Relaxed surfaces of La2Pd4Ga3 (Cmce)

Miller indices refer to the conventional cell with roughly a = 5.8 Å, b = 15.9 Å, c = 7.7 Å. A slab's termination, or an adsorbate's site, needn't be the most stable one. Unless it was free, the lattice is the bulk crystal's, which may come from another functional.

A (021) slab (24 Ga, 16 La and 32 Pd atoms), relaxed in r2SCAN:
72
Lattice="11.4886 0 0 -2.8721 10.9731 0 0 0 26.5995" pbc="T T F"
Ga 5.741 8.209 8.146
La 8.589 0.869 8.704
La 2.894 0.953 8.743
La 2.757 6.744 8.705
La 8.727 6.745 8.703
Pd -0.001 1.732 8.93
Pd 5.739 1.85 8.945
Ga 1.385 3.842 9.132
Ga 10.072 3.825 9.133
Ga 4.327 3.919 9.147
Ga 7.184 3.901 9.143
Pd 5.746 6.093 9.636
Pd -0.008 5.97 9.752
Pd -1.382 8.969 9.965
Pd 1.386 8.98 9.967
Pd 4.228 8.971 9.99
Pd 7.257 8.97 9.983
Ga -2.856 10.942 10.805
Ga 2.859 10.965 10.761
Pd 1.5 2.024 11.243
Pd 9.996 2.01 11.239
Pd 2.855 4.801 11.212
Pd 8.627 4.803 11.222
Pd 4.255 2.037 11.267
Pd 7.231 2.026 11.257
Ga 4.305 7.023 11.622
Ga 7.183 7.028 11.626
Ga 1.421 7.052 11.649
Ga -1.424 7.053 11.657
La 0.007 10.168 12.29
La 5.74 10.176 12.309
La 0 4.256 12.429
La 5.744 4.269 12.44
Pd 8.611 8.958 12.745
Pd 2.878 8.947 12.777
Ga 2.859 2.589 13.317
Ga 8.63 2.625 13.282
Pd 5.739 7.24 13.823
Pd 0.006 7.228 13.854
La 5.745 0.945 14.16
La 0 0.957 14.17
La 2.876 6.011 14.29
La 8.609 6.019 14.31
Ga -1.448 9.134 14.942
Ga 7.195 9.135 14.951
Ga 1.434 9.159 14.974
Ga 4.312 9.163 14.978
Pd 4.258 3.187 15.343
Pd 7.234 3.176 15.332
Pd 2.862 0.411 15.378
Pd 8.633 0.412 15.388
Pd 1.492 3.204 15.361
Pd 9.989 3.19 15.357
Ga -0.016 5.244 15.794
Ga 5.757 5.222 15.838
Pd -1.49 7.217 16.634
Pd 1.36 7.216 16.616
Pd 4.388 7.216 16.61
Pd 7.23 7.207 16.632
Pd 8.624 10.216 16.847
Pd 2.87 10.094 16.964
Ga 4.305 1.313 17.457
Ga 7.162 1.295 17.453
Ga 1.417 1.389 17.467
Ga 10.103 1.372 17.468
Pd 5.749 3.363 17.655
Pd 0.001 3.481 17.67
La 2.9 4.345 17.896
La 8.595 4.26 17.857
La -0.11 9.442 17.897
La 5.859 9.443 17.895
Ga 2.875 7.977 18.453

A (021) slab with H added as an adsorbate (24 Ga, 1 H, 16 La and 32 Pd atoms), relaxed in r2SCAN with the first 49 atoms held:
73
Lattice="-2.8721 10.9731 0 -11.4886 0 0 0 0 26.5995" pbc="T T F"
Ga -5.747 8.209 6.896
La -2.9 0.869 7.454
La -8.595 0.953 7.493
La -8.731 6.744 7.455
La -2.762 6.745 7.453
Pd -11.489 1.732 7.68
Pd -5.749 1.85 7.695
Ga -10.103 3.842 7.882
Ga -1.417 3.825 7.883
Ga -7.162 3.919 7.897
Ga -4.305 3.901 7.893
Pd -5.742 6.093 8.386
Pd -11.497 5.97 8.502
Pd -12.871 8.969 8.715
Pd -10.102 8.98 8.717
Pd -7.26 8.971 8.74
Pd -4.232 8.97 8.733
Ga -8.63 10.965 9.511
Ga -14.345 10.942 9.555
Pd -9.989 2.024 9.993
Pd -7.234 2.037 10.017
Pd -4.258 2.026 10.007
Pd -1.492 2.01 9.989
Pd -8.633 4.801 9.962
Pd -2.862 4.803 9.972
Ga -7.184 7.023 10.372
Ga -4.306 7.028 10.376
Ga -12.913 7.053 10.407
Ga -10.067 7.052 10.399
La -11.481 10.168 11.04
La -5.748 10.176 11.059
La -11.488 4.256 11.179
La -5.745 4.269 11.19
Pd -8.611 8.947 11.527
Pd -2.878 8.958 11.495
Ga -2.859 2.625 12.032
Ga -8.63 2.589 12.067
Pd -11.483 7.228 12.604
Pd -5.75 7.24 12.573
La -5.744 0.945 12.91
La -11.489 0.957 12.92
La -8.612 6.011 13.04
La -2.88 6.019 13.06
Ga -12.936 9.134 13.692
Ga -4.293 9.135 13.701
Ga -10.055 9.159 13.724
Ga -7.177 9.163 13.728
Pd -8.627 0.411 14.128
Pd -2.855 0.412 14.138
Pd -9.973 3.227 14.117
Pd -7.198 3.157 14.127
Pd -4.272 3.154 14.116
Pd -1.512 3.198 14.124
Ga -11.506 5.239 14.558
Ga -5.724 5.208 14.656
Pd -7.11 7.219 15.344
Pd -12.983 7.206 15.383
Pd -10.136 7.217 15.368
Pd -4.259 7.221 15.36
Pd -2.875 10.248 15.584
Pd -8.617 10.07 15.701
Ga -7.188 1.285 16.146
Ga -4.348 1.291 16.134
Ga -10.052 1.404 16.195
Ga -1.395 1.406 16.228
Pd -11.451 3.476 16.425
Pd -5.791 3.378 16.507
La -2.953 4.297 16.647
La -11.626 9.431 16.649
La -5.63 9.442 16.642
La -8.496 4.378 16.693
Ga -8.617 7.975 17.202
H -5.244 4.156 17.877

A (021) slab with H added as an adsorbate (24 Ga, 1 H, 16 La and 32 Pd atoms), relaxed in r2SCAN with the first 49 atoms held:
73
Lattice="-2.8721 10.9731 0 -11.4886 0 0 0 0 26.5995" pbc="T T F"
Ga -5.747 8.209 6.896
La -2.9 0.869 7.454
La -8.595 0.953 7.493
La -8.731 6.744 7.455
La -2.762 6.745 7.453
Pd -11.489 1.732 7.68
Pd -5.749 1.85 7.695
Ga -10.103 3.842 7.882
Ga -1.417 3.825 7.883
Ga -7.162 3.919 7.897
Ga -4.305 3.901 7.893
Pd -5.742 6.093 8.386
Pd -11.497 5.97 8.502
Pd -12.871 8.969 8.715
Pd -10.102 8.98 8.717
Pd -7.26 8.971 8.74
Pd -4.232 8.97 8.733
Ga -8.63 10.965 9.511
Ga -14.345 10.942 9.555
Pd -9.989 2.024 9.993
Pd -7.234 2.037 10.017
Pd -4.258 2.026 10.007
Pd -1.492 2.01 9.989
Pd -8.633 4.801 9.962
Pd -2.862 4.803 9.972
Ga -7.184 7.023 10.372
Ga -4.306 7.028 10.376
Ga -12.913 7.053 10.407
Ga -10.067 7.052 10.399
La -11.481 10.168 11.04
La -5.748 10.176 11.059
La -11.488 4.256 11.179
La -5.745 4.269 11.19
Pd -8.611 8.947 11.527
Pd -2.878 8.958 11.495
Ga -2.859 2.625 12.032
Ga -8.63 2.589 12.067
Pd -11.483 7.228 12.604
Pd -5.75 7.24 12.573
La -5.744 0.945 12.91
La -11.489 0.957 12.92
La -8.612 6.011 13.04
La -2.88 6.019 13.06
Ga -12.936 9.134 13.692
Ga -4.293 9.135 13.701
Ga -10.055 9.159 13.724
Ga -7.177 9.163 13.728
Pd -8.627 0.411 14.128
Pd -2.855 0.412 14.138
Pd -9.985 3.2 14.106
Pd -7.231 3.161 14.09
Pd -4.259 3.169 14.093
Pd -1.503 3.203 14.108
Ga -11.475 5.228 14.529
Ga -5.761 5.201 14.573
Pd -12.952 7.176 15.416
Pd -10.125 7.221 15.374
Pd -7.104 7.221 15.362
Pd -4.289 7.173 15.411
Pd -2.847 10.285 15.56
Pd -8.629 10.074 15.715
Ga -7.19 1.316 16.21
Ga -4.374 1.275 16.201
Ga -10.034 1.43 16.214
Ga -1.371 1.385 16.212
Pd -5.759 3.373 16.416
Pd -11.479 3.491 16.419
H -2.878 6.74 16.413
La -11.593 9.466 16.635
La -5.634 9.483 16.625
La -2.917 4.158 16.654
La -8.575 4.384 16.665
Ga -8.609 7.965 17.225

A (021) slab with H added as an adsorbate (24 Ga, 1 H, 16 La and 32 Pd atoms), relaxed in r2SCAN with the first 49 atoms held:
73
Lattice="-2.8721 10.9731 0 -11.4886 0 0 0 0 26.5995" pbc="T T F"
Ga -5.747 8.209 6.896
La -2.9 0.869 7.454
La -8.595 0.953 7.493
La -8.731 6.744 7.455
La -2.762 6.745 7.453
Pd -11.489 1.732 7.68
Pd -5.749 1.85 7.695
Ga -10.103 3.842 7.882
Ga -1.417 3.825 7.883
Ga -7.162 3.919 7.897
Ga -4.305 3.901 7.893
Pd -5.742 6.093 8.386
Pd -11.497 5.97 8.502
Pd -12.871 8.969 8.715
Pd -10.102 8.98 8.717
Pd -7.26 8.971 8.74
Pd -4.232 8.97 8.733
Ga -8.63 10.965 9.511
Ga -14.345 10.942 9.555
Pd -9.989 2.024 9.993
Pd -7.234 2.037 10.017
Pd -4.258 2.026 10.007
Pd -1.492 2.01 9.989
Pd -8.633 4.801 9.962
Pd -2.862 4.803 9.972
Ga -7.184 7.023 10.372
Ga -4.306 7.028 10.376
Ga -12.913 7.053 10.407
Ga -10.067 7.052 10.399
La -11.481 10.168 11.04
La -5.748 10.176 11.059
La -11.488 4.256 11.179
La -5.745 4.269 11.19
Pd -8.611 8.947 11.527
Pd -2.878 8.958 11.495
Ga -2.859 2.625 12.032
Ga -8.63 2.589 12.067
Pd -11.483 7.228 12.604
Pd -5.75 7.24 12.573
La -5.744 0.945 12.91
La -11.489 0.957 12.92
La -8.612 6.011 13.04
La -2.88 6.019 13.06
Ga -12.936 9.134 13.692
Ga -4.293 9.135 13.701
Ga -10.055 9.159 13.724
Ga -7.177 9.163 13.728
Pd -8.627 0.411 14.128
Pd -2.855 0.412 14.138
Pd -7.242 3.18 14.109
Pd -4.246 3.157 14.105
Pd -1.494 3.231 14.07
Pd -9.999 3.252 14.075
Ga -5.737 5.199 14.608
Ga -11.503 5.263 14.586
Pd -12.981 7.211 15.383
Pd -10.116 7.226 15.373
Pd -7.103 7.206 15.361
Pd -4.271 7.177 15.367
Pd -8.62 10.07 15.721
Pd -2.869 10.112 15.692
Ga -10.04 1.39 16.13
Ga -1.425 1.37 16.129
Ga -7.182 1.272 16.226
Ga -4.338 1.251 16.22
Pd -5.751 3.326 16.417
Pd -11.488 3.416 16.396
La -2.909 4.246 16.606
La -8.591 4.361 16.655
La -11.625 9.395 16.71
La -5.603 9.389 16.708
Ga -8.604 7.966 17.222
H -2.895 9.801 17.366

A (021) slab with CO added as an adsorbate (1 C, 24 Ga, 16 La, 1 O and 32 Pd atoms), relaxed in r2SCAN with the first 49 atoms held:
74
Lattice="-2.8721 10.9731 0 -11.4886 0 0 0 0 26.5995" pbc="T T F"
Ga -5.747 8.209 6.896
La -2.9 0.869 7.454
La -8.595 0.953 7.493
La -8.731 6.744 7.455
La -2.762 6.745 7.453
Pd -11.489 1.732 7.68
Pd -5.749 1.85 7.695
Ga -10.103 3.842 7.882
Ga -1.417 3.825 7.883
Ga -7.162 3.919 7.897
Ga -4.305 3.901 7.893
Pd -5.742 6.093 8.386
Pd -11.497 5.97 8.502
Pd -12.871 8.969 8.715
Pd -10.102 8.98 8.717
Pd -7.26 8.971 8.74
Pd -4.232 8.97 8.733
Ga -8.63 10.965 9.511
Ga -14.345 10.942 9.555
Pd -9.989 2.024 9.993
Pd -7.234 2.037 10.017
Pd -4.258 2.026 10.007
Pd -1.492 2.01 9.989
Pd -8.633 4.801 9.962
Pd -2.862 4.803 9.972
Ga -7.184 7.023 10.372
Ga -4.306 7.028 10.376
Ga -12.913 7.053 10.407
Ga -10.067 7.052 10.399
La -11.481 10.168 11.04
La -5.748 10.176 11.059
La -11.488 4.256 11.179
La -5.745 4.269 11.19
Pd -8.611 8.947 11.527
Pd -2.878 8.958 11.495
Ga -2.859 2.625 12.032
Ga -8.63 2.589 12.067
Pd -11.483 7.228 12.604
Pd -5.75 7.24 12.573
La -5.744 0.945 12.91
La -11.489 0.957 12.92
La -8.612 6.011 13.04
La -2.88 6.019 13.06
Ga -12.936 9.134 13.692
Ga -4.293 9.135 13.701
Ga -10.055 9.159 13.724
Ga -7.177 9.163 13.728
Pd -8.627 0.411 14.128
Pd -2.855 0.412 14.138
Pd -9.981 3.212 14.113
Pd -4.276 3.165 14.141
Pd -1.513 3.18 14.12
Pd -7.216 3.166 14.15
Ga -11.505 5.233 14.534
Ga -5.722 5.204 14.618
Pd -7.098 7.208 15.341
Pd -12.975 7.196 15.379
Pd -10.138 7.204 15.361
Pd -4.247 7.215 15.354
Pd -2.871 10.223 15.589
Pd -8.613 10.138 15.679
Ga -7.229 1.307 16.142
Ga -4.271 1.32 16.142
Ga -10.049 1.367 16.219
Ga -1.402 1.368 16.232
Pd -11.458 3.445 16.409
Pd -5.743 3.353 16.531
La -5.63 9.428 16.649
La -8.603 4.402 16.659
La -2.76 4.389 16.69
La -11.617 9.419 16.658
Ga -8.615 8.02 17.165
C -5.305 4.331 18.074
O -4.548 4.832 18.832

A (021) slab with CO added as an adsorbate (1 C, 24 Ga, 16 La, 1 O and 32 Pd atoms), relaxed in r2SCAN with the first 49 atoms held:
74
Lattice="-2.8721 10.9731 0 -11.4886 0 0 0 0 26.5995" pbc="T T F"
Ga -5.747 8.209 6.896
La -2.9 0.869 7.454
La -8.595 0.953 7.493
La -8.731 6.744 7.455
La -2.762 6.745 7.453
Pd -11.489 1.732 7.68
Pd -5.749 1.85 7.695
Ga -10.103 3.842 7.882
Ga -1.417 3.825 7.883
Ga -7.162 3.919 7.897
Ga -4.305 3.901 7.893
Pd -5.742 6.093 8.386
Pd -11.497 5.97 8.502
Pd -12.871 8.969 8.715
Pd -10.102 8.98 8.717
Pd -7.26 8.971 8.74
Pd -4.232 8.97 8.733
Ga -8.63 10.965 9.511
Ga -14.345 10.942 9.555
Pd -9.989 2.024 9.993
Pd -7.234 2.037 10.017
Pd -4.258 2.026 10.007
Pd -1.492 2.01 9.989
Pd -8.633 4.801 9.962
Pd -2.862 4.803 9.972
Ga -7.184 7.023 10.372
Ga -4.306 7.028 10.376
Ga -12.913 7.053 10.407
Ga -10.067 7.052 10.399
La -11.481 10.168 11.04
La -5.748 10.176 11.059
La -11.488 4.256 11.179
La -5.745 4.269 11.19
Pd -8.611 8.947 11.527
Pd -2.878 8.958 11.495
Ga -2.859 2.625 12.032
Ga -8.63 2.589 12.067
Pd -11.483 7.228 12.604
Pd -5.75 7.24 12.573
La -5.744 0.945 12.91
La -11.489 0.957 12.92
La -8.612 6.011 13.04
La -2.88 6.019 13.06
Ga -12.936 9.134 13.692
Ga -4.293 9.135 13.701
Ga -10.055 9.159 13.724
Ga -7.177 9.163 13.728
Pd -8.627 0.411 14.128
Pd -2.855 0.412 14.138
Pd -7.169 3.235 14.04
Pd -9.912 3.164 14.142
Pd -4.257 3.204 14.082
Pd -1.513 3.217 14.097
Ga -11.401 5.166 14.464
Ga -5.661 5.294 14.648
Pd -12.837 7.062 15.303
Pd -10.065 7.203 15.364
Pd -7.015 7.275 15.405
Pd -4.106 7.301 15.524
Pd -2.918 10.413 15.503
Pd -8.674 10.122 15.707
Ga -7.222 1.285 16.205
Ga -10.039 1.445 16.215
Ga -4.341 1.358 16.192
Ga -1.484 1.514 16.207
Pd -5.797 3.376 16.388
Pd -11.485 3.509 16.404
La -8.555 4.393 16.651
La -5.648 9.565 16.665
La -2.93 4.501 16.779
La -11.86 9.35 16.779
C -2.536 7.042 17.068
Ga -8.627 8.06 17.191
O -2.236 7.995 17.831
